Relaxed structures from a DFT study of interstitial H in amorphous In-Ga-Zn oxide (In:Ga:Zn = 1:1:2)

They can include metastable forms and reference structures, such as a clean host or a free molecule. Learned potentials proposed many of the starting structures, and made any amorphous part.

A periodic cell (Ga18HIn18O90Zn36, charge -1), relaxed in HSE06:
163
Lattice="12.7268 0 0 0 12.7268 0 0 0 12.7268" pbc="T T T"
O 2.573 3.406 0.012
In 4.456 2.484 0.433
O 4.521 0.373 0.508
Zn 7.767 0.987 0.796
Ga 10.354 2.68 0.784
Ga 2.09 5.008 0.832
Zn 11.093 10.294 0.839
O 3.512 6.175 0.932
O 7.81 5.073 1.021
In 5.646 5.914 1.048
O 11.421 12.327 0.984
Zn 0.631 0.188 1.054
Ga 9.562 5.699 1.101
O 12.3 8.762 1.062
O 7.417 9.158 1.087
Zn 8.094 10.944 1.099
O 1.442 11.214 1.126
O 10.798 4.329 1.443
O 0.632 2.011 1.655
O 6.407 2 1.723
Zn 2.69 7.864 1.695
In 5.4 9.589 1.991
O 8.673 12.488 2.078
Zn 7.139 3.696 2.417
O 10.416 1.9 2.522
O 3.824 2.379 2.525
O 1.518 4.639 2.506
O 9.355 6.771 2.526
O 5.811 7.606 2.547
O 6.168 11.442 2.462
In 5.018 0.52 2.598
O 10.448 10.55 2.63
Ga 10.471 12.489 2.606
Zn 7.87 8.056 2.714
O 3.428 9.657 2.71
Ga 2.272 11.107 2.706
In 12.437 3.684 2.778
O 5.619 4.841 2.84
Zn 12.658 8.698 2.994
Zn 2.007 1.823 3.087
O 1.623 7.685 3.319
O 2.933 12.704 3.29
O 11.955 5.402 3.905
Ga 10.509 6.565 3.915
Ga 9.655 9.489 3.883
O 0.947 10.416 3.927
Ga 9.45 2.395 4.03
O 8.261 3.733 3.963
In 4.383 3.622 4.089
Zn 1.64 5.834 4.056
O 11.13 8.288 4.088
O 11.558 12.669 4.108
In 7.364 11.788 4.187
O 0.704 2.635 4.41
In 5.14 6.647 4.359
O 8.354 0.939 4.534
O 5.655 0.439 4.632
O 3.522 5.414 4.6
In 2.523 9.108 4.76
Ga 12.502 11.399 5.047
O 9.124 10.903 5.053
Zn 3.704 0.097 5.242
O 6.959 6.726 5.23
O 6.517 10.158 5.196
Zn 12.16 1.466 5.303
O 4.339 8.327 5.293
Zn 7.609 8.545 5.337
Zn 6.826 1.892 5.415
Zn 7.861 5.035 5.41
O 9.765 5.833 5.394
O 3.35 2.095 5.484
O 10.439 2.429 5.619
O 5.829 3.503 5.606
O 3.514 10.948 5.654
Zn 11.878 5.308 5.883
O 1.157 5.223 5.955
Ga 4.963 9.903 6.09
O 11.68 10.114 6.059
O 0.608 12.674 6.104
Zn 9.34 0.747 6.192
In 1.788 3.279 6.274
O 1.517 8.294 6.35
Ga 12.589 8.766 6.902
Zn 4.703 2.764 7.021
Zn 9.531 6.76 7.038
O 11.607 7.216 6.992
O 8.723 8.629 6.999
In 9.8 10.444 7.022
O 7.951 1.8 7.129
Zn 2.045 6.554 7.069
O 10.35 12.377 7.251
Zn 9.608 3.441 7.385
O 8.321 4.921 7.421
O 0.421 2.263 7.51
O 11.375 4.613 7.611
O 3.861 6.513 7.688
Ga 0.742 0.469 7.836
O 3.172 3.591 7.918
O 5.309 9.586 7.856
O 5.245 1.109 7.956
Ga 7.039 1.003 8.499
Ga 11.742 6.266 8.614
Zn 4.965 7.825 8.569
O 0.143 9.519 8.553
Ga 3.935 5.068 8.741
O 7.468 11.965 8.841
Zn 10.524 0.473 8.887
Ga 7.28 5.272 8.903
O 0.923 6.558 8.866
O 2.161 12.684 8.919
O 10.245 2.434 9.038
O 5.657 4.369 8.961
O 6.792 7.049 8.966
In 12.132 3.308 9.117
O 9.914 6.966 9.104
In 8.356 8.4 9.094
O 9.775 10.055 9.242
Zn 6 10.725 9.154
O 12.396 0.084 9.296
In 3.992 0.556 9.472
In 1.574 8.475 9.618
O 3.613 8.261 10.045
Zn 11.543 9.67 10.01
O 7.174 1.899 10.09
O 11.692 5.193 10.162
Zn 5.757 3.144 10.445
O 8.269 4.67 10.416
O 3.16 5.342 10.421
O 7.231 9.589 10.449
Ga 1.05 12.008 10.385
O 0.944 3.358 10.458
O 4.854 11.689 10.462
Zn 9.009 2.219 10.587
Zn 0.964 5.439 10.621
In 8.5 11.309 10.611
O 9.714 0.244 10.662
Zn 2.829 3.434 10.726
Zn 9.88 5.736 10.686
O 2.016 10.465 10.703
O 4.157 2.075 10.823
O 12.682 8.315 11.033
O 12.212 11.007 11.324
Zn 3.718 9.754 11.36
Zn 3.741 6.909 11.612
In 11.475 0.218 11.709
O 0.93 0.535 11.784
O 11.472 2.259 12.148
Zn 7.573 4.087 12.124
O 5.65 7.085 12.105
Zn 6.546 8.73 12.063
Ga 5.466 11.927 12.213
Zn 0.751 2.503 12.292
O 5.634 3.971 12.315
H 9.233 9.321 12.345
O 9.53 10.238 12.327
O 7.3 12.142 12.299
O 10.188 6.609 12.386
In 0.931 9.711 12.439
O 0.811 5.81 12.516
Zn 12.085 7.112 12.506
O 8.747 2.471 12.6
O 2.635 8.519 12.63
O 5.094 10.155 12.668

A periodic cell (Ga18In18O90Zn36), relaxed in r2SCAN:
162
Lattice="12.7268 0 0 0 12.7268 0 0 0 12.7268" pbc="T T T"
O 5.098 10.126 0.017
In 4.385 2.455 0.363
O 4.474 0.365 0.489
Ga 10.322 2.686 0.768
Ga 2.009 4.99 0.775
O 3.459 6.115 0.833
Zn 7.774 0.892 0.882
Zn 0.69 0.204 1.034
O 7.793 5.095 1.013
In 5.547 5.794 0.954
Zn 10.974 10.159 0.977
Ga 9.547 5.734 1.084
O 12.293 8.722 1.061
Zn 8.221 10.802 1.102
O 1.531 11.239 1.069
O 11.506 12.286 1.082
O 10.747 4.337 1.441
O 7.371 9.078 1.41
O 0.627 2.023 1.649
Zn 2.826 7.849 1.683
O 6.446 1.979 1.76
In 5.409 9.653 2.164
O 8.712 12.369 2.205
Zn 7.168 3.674 2.394
O 5.452 7.54 2.435
O 6.156 11.557 2.351
O 10.422 1.885 2.514
O 3.814 2.417 2.482
O 1.441 4.707 2.47
O 9.318 6.859 2.508
In 4.99 0.562 2.596
Zn 7.518 7.533 2.693
Ga 2.296 11.142 2.682
Ga 10.555 12.528 2.662
In 12.409 3.655 2.764
O 5.659 4.841 2.85
O 3.42 9.681 2.773
Zn 0.039 8.537 2.92
O 10.629 10.587 2.864
Zn 2.012 1.837 3.058
O 2.936 0.011 3.32
O 1.726 7.638 3.319
O 8.316 3.762 3.921
Ga 10.429 6.51 3.911
O 0.981 10.451 3.894
Ga 9.477 2.4 4.036
O 11.8 5.282 3.953
In 7.428 11.794 4.036
In 4.49 3.557 4.098
Zn 1.706 5.796 4.053
O 11.274 8.141 4.103
O 11.558 0.041 4.242
In 5.054 6.649 4.322
O 0.787 2.677 4.406
Ga 10.461 9.754 4.446
O 5.716 0.438 4.637
O 8.453 0.881 4.587
O 3.541 5.305 4.668
O 7.11 6.96 4.679
In 2.506 9.133 4.773
O 6.344 10.056 4.773
Ga 12.676 11.526 5.036
O 8.885 10.386 5.17
Zn 3.74 0.124 5.276
Zn 12.244 1.593 5.399
Zn 6.87 1.846 5.444
Zn 7.811 5.058 5.358
O 9.598 5.977 5.412
O 4.293 8.271 5.385
O 3.479 2.115 5.499
Zn 7.538 8.689 5.516
O 10.461 2.491 5.637
O 5.973 3.552 5.624
O 3.535 10.972 5.678
O 11.672 10.173 5.849
O 1.157 5.294 5.937
Zn 11.891 5.316 5.887
Ga 4.975 9.903 6.024
O 0.806 -0.001 6.094
Zn 9.484 0.813 6.236
In 1.894 3.354 6.225
O 1.459 8.356 6.367
Ga 12.503 8.841 6.882
O 11.529 7.283 7.002
O 8.003 1.784 7.132
Zn 4.829 2.806 7.079
Zn 2.042 6.623 7.074
Zn 9.476 6.804 7.106
O 8.495 8.611 7.209
O 10.333 12.257 7.245
O 0.422 2.31 7.384
Zn 9.56 3.478 7.383
O 8.24 4.937 7.375
In 9.157 10.616 7.4
O 11.326 4.655 7.579
O 3.878 6.509 7.659
O 5.508 9.559 7.749
Ga 0.848 0.543 7.827
O 5.311 1.051 7.91
O 3.206 3.573 7.91
Ga 7.106 0.878 8.447
Zn 4.96 7.846 8.545
O 0.079 9.607 8.516
Ga 11.727 6.293 8.607
O 7.611 11.779 8.621
Ga 3.945 5.068 8.731
O 0.913 6.605 8.839
Zn 10.579 0.447 8.866
O 5.646 4.257 8.911
Ga 7.25 5.204 8.908
O 2.212 12.705 8.933
O 10.224 2.418 8.984
O 6.715 6.962 9.036
In 12.12 3.294 9.052
O 9.863 6.88 9.129
O 12.446 0.182 9.232
Zn 6.05 10.629 9.209
In 8.303 8.262 9.352
O 9.707 9.957 9.399
In 4.071 0.511 9.468
In 1.565 8.561 9.568
O 3.629 8.304 9.999
Zn 11.515 9.657 10.027
O 7.174 1.727 10.07
O 11.704 5.176 10.128
Zn 5.816 3.047 10.42
O 0.946 3.349 10.38
O 8.259 4.544 10.396
O 3.16 5.344 10.399
Ga 1.036 12.038 10.374
O 4.962 11.659 10.466
O 9.709 0.217 10.6
Zn 9.005 2.156 10.571
Zn 0.984 5.448 10.56
O 7.172 9.568 10.576
Zn 2.822 3.412 10.659
Zn 9.887 5.597 10.685
O 2.047 10.486 10.69
O 4.164 2.069 10.8
In 8.576 11.207 10.824
O 12.678 8.331 11.005
O 12.253 11.033 11.239
Zn 3.732 9.749 11.402
Zn 3.735 6.939 11.566
In 11.387 0.126 11.809
O 0.893 0.548 11.782
O 11.427 2.222 12.134
O 5.659 7.075 12.078
Zn 0.697 2.496 12.212
Zn 7.583 4.021 12.15
O 5.636 3.933 12.294
O 10.178 6.562 12.333
Zn 6.55 8.725 12.267
Ga 5.482 11.892 12.277
O 0.748 5.784 12.446
Zn 12.055 7.105 12.439
In 0.909 9.73 12.433
O 7.305 12.126 12.368
O 9.574 10.427 12.481
O 8.709 2.403 12.611
O 2.63 8.514 12.624
O 2.508 3.386 12.68
